Relaxed surfaces of MgGa2Te4 (I-4)

Miller indices refer to the conventional cell with roughly a = 6.2 Å, c = 11.8 Å. A slab's termination, or an adsorbate's site, needn't be the most stable one. Unless it was free, the lattice is the bulk crystal's, which may come from another functional.

A (101) slab (6 Ga, 3 Mg and 12 Te atoms), relaxed in r2SCAN with the first 7 atoms held:
21
Lattice="6.2239 0 0 -3.1119 6.6747 0 0 0 29.4285" pbc="T T F"
Te 1.528 5.974 12.666
Mg 3.112 3.773 13.404
Te 1.433 1.617 14.058
Ga 0 6.385 14.781
Te -1.528 4.408 15.637
Ga 0 2.322 16.158
Te 4.791 0.192 16.762
Te 4.428 2.126 7.026
Mg 5.861 0.325 8.392
Te 1.452 4.546 8.556
Ga 3.204 2.641 9.179
Te 1.655 0.707 10.25
Ga -0.025 5.21 10.615
Te -1.438 3.113 11.29
Te 1.512 3.066 18.218
Mg 3.168 0.943 18.893
Te -1.543 5.357 19.502
Ga 0.064 3.386 20.37
Ga 2.787 5.858 21.116
Te 4.689 1.464 21.269
Te 1.572 4.035 22.397

A (100) slab (8 Ga, 4 Mg and 16 Te atoms), relaxed in r2SCAN:
28
Lattice="6.2239 0 0 0 11.8098 0 0 0 27.0144" pbc="T T F"
Te 4.418 1.352 6.995
Te 1.602 4.5 7.259
Ga 3.143 2.855 8.571
Mg 5.843 0.509 9.08
Ga 0.365 5.422 9.24
Te 1.484 7.553 10.231
Te 4.66 4.243 10.388
Te 4.561 10.21 10.414
Te 1.654 1.682 10.515
Mg 3.118 5.979 11.947
Ga 3.07 11.793 11.928
Ga 6.211 8.876 11.996
Te 4.631 1.59 13.357
Te 1.435 4.324 13.503
Te 1.677 10.228 13.512
Te 4.704 7.495 13.657
Ga 3.125 2.971 15.018
Mg 6.218 0.074 15.067
Ga 0.042 5.888 15.087
Te 1.458 7.587 16.499
Te 4.775 4.305 16.6
Te 4.676 10.148 16.627
Te 1.628 1.649 16.783
Ga 2.747 11.326 17.774
Mg 3.492 6.414 17.934
Ga 6.193 8.76 18.443
Te 1.51 10.405 19.756
Te 4.918 7.257 20.02

A (101) slab (6 Ga, 3 Mg and 12 Te atoms), relaxed in r2SCAN with the first 9 atoms held:
21
Lattice="6.2239 0 0 -3.1119 6.6747 0 0 0 30.1845" pbc="T T F"
Mg 3.112 3.773 12.012
Te 1.433 1.617 12.666
Ga 0 6.385 13.389
Te -1.528 4.408 14.245
Ga 0 2.322 14.765
Te 4.791 0.192 15.37
Te 1.528 3.072 16.78
Mg 3.112 0.871 17.518
Te -1.679 5.39 18.172
Te 1.577 4.616 7.28
Te 1.499 0.48 8.374
Ga 2.707 2.687 8.482
Ga -0.058 5.244 9.198
Te -1.394 3.03 9.94
Te 1.482 5.945 11.289
Ga 0.101 3.596 18.91
Te 4.774 1.467 19.685
Ga 3.28 6.057 20.367
Te 1.581 4.093 21.021
Mg 0.26 6.481 21.513
Te 1.023 0.057 22.684

A (103) slab (8 Ga, 4 Mg and 16 Te atoms), relaxed in r2SCAN with the first 11 atoms held:
28
Lattice="6.2239 0 0 -3.1119 11.0465 0 0 0 26.9585" pbc="T T F"
Ga 3.112 3.683 11.024
Te 1.583 5.75 11.613
Ga 3.112 7.891 11.856
Te 1.433 9.904 12.18
Mg 0 1.053 12.688
Te 4.64 3.329 13.145
Te -1.433 7.321 13.814
Ga 0 9.469 14.351
Te 1.583 0.49 14.94
Ga 3.112 2.631 15.183
Te 1.433 4.644 15.507
Te 1.523 6.876 7.009
Te 4.861 0.048 7.602
Ga 2.664 8.756 8.16
Te 4.543 4.055 8.784
Ga -0.301 1.87 8.99
Mg 0.077 6.279 9.264
Te -1.58 8.585 9.825
Te 1.751 1.447 10.478
Mg 3.122 6.776 16.059
Te 1.57 9.118 16.448
Te 4.806 2.098 17.114
Ga 0.106 4.223 17.797
Ga -0.359 8.584 18.123
Te -1.533 6.29 18.319
Mg 2.678 1.685 18.895
Te -1.422 10.274 19.563
Te 1.335 3.765 19.948

A (211) slab (8 Ga, 4 Mg and 16 Te atoms), relaxed in r2SCAN with the first 10 atoms held:
28
Lattice="7.3645 0 0 -0.5254 11.4644 0 0 0 24.9664" pbc="T T F"
Te 6.06 3.289 10.795
Ga 6.839 9.775 11.224
Te 4.303 10.415 11.563
Ga 5.787 5.672 11.901
Te 3.349 6.566 12.388
Mg 4.735 1.569 12.578
Te 2.071 2.419 12.858
Te 0.8 9.805 13.504
Ga 2.105 4.827 13.933
Te 6.933 5.467 14.272
Te 4.655 0.765 7.576
Te 3.368 8.361 7.89
Te 2.241 4.152 8.279
Mg 5.659 9.839 8.481
Ga 4.254 2.93 8.98
Ga 2.888 10.546 9.19
Te 0.453 11.431 9.451
Mg 2.385 6.47 9.762
Te 6.958 7.357 10.131
Ga 1.057 0.723 14.633
Te 5.963 1.623 15.151
Mg 6.979 8.068 15.42
Te 4.269 8.788 15.598
Ga 3.829 11.248 16.01
Te 3.263 4.744 16.265
Ga 2.597 7.125 16.815
Te 2.207 0.695 16.959
Te 0.606 7.994 17.963
